Relaxed crystal structures

KNdTe2 (R-3m), relaxed in PBE:
{"group": "R-3m", "cell": {"a": 4.62, "c": 24.788}, "sites": [["K", "3a", 0, 0, 0], ["Nd", "3b", 0, 0, 0.5], ["Te", "6c", 0, 0, 0.2382]]}

CsNdZnTe3 (Cmcm), relaxed in PBE:
{"group": "Cmcm", "cell": {"a": 4.525, "b": 17.349, "c": 12.033}, "sites": [["Cs", "4c", 0, 0.7468, 0.25], ["Nd", "4a", 0, 0, 0], ["Zn", "4c", 0, 0.4649, 0.25], ["Te", "8f", 0, 0.3794, 0.0657], ["Te", "4c", 0, 0.0607, 0.25]]}

AgBaNdTe3 (Cmcm), relaxed in PBE:
{"group": "Cmcm", "cell": {"a": 4.585, "b": 15.243, "c": 11.73}, "sites": [["Ba", "4c", 0, 0.7553, 0.25], ["Nd", "4a", 0, 0, 0], ["Ag", "4c", 0, 0.4716, 0.25], ["Te", "8f", 0, 0.3594, 0.0582], ["Te", "4c", 0, 0.0828, 0.25]]}

NdTeBr (P4/nmm), relaxed in PBE:
{"group": "P4/nmm", "origin": 2, "cell": {"a": 4.623, "c": 8.393}, "sites": [["Nd", "2c", 0.25, 0.25, 0.251], ["Te", "2c", 0.25, 0.25, 0.6347], ["Br", "2a", 0.75, 0.25, 0]]}

RbNdTe2 (P63/mmc), relaxed in PBE:
{"group": "P6_3/mmc", "cell": {"a": 4.643, "c": 17.204}, "sites": [["Rb", "2d", "1/3", "2/3", 0.75], ["Nd", "2a", 0, 0, 0], ["Te", "4f", "1/3", "2/3", 0.1024]]}
